Relaxed crystal structures

CdAsP (P4122), relaxed in r2SCAN+rVV10:
{"group": "P4_122", "cell": {"a": 7.836, "c": 4.568}, "sites": [["Cd", "4c", 0.2347, 0.2347, 0.375], ["P", "4a", 0, 0.3213, 0], ["As", "4b", 0.5, 0.1877, 0]]}

CdAsP (P4322), relaxed in r2SCAN+rVV10:
{"group": "P4_322", "cell": {"a": 7.842, "c": 4.575}, "sites": [["Cd", "4c", 0.2433, 0.2433, 0.625], ["P", "4a", 0, 0.1703, 0], ["As", "4b", 0.5, 0.3058, 0]]}
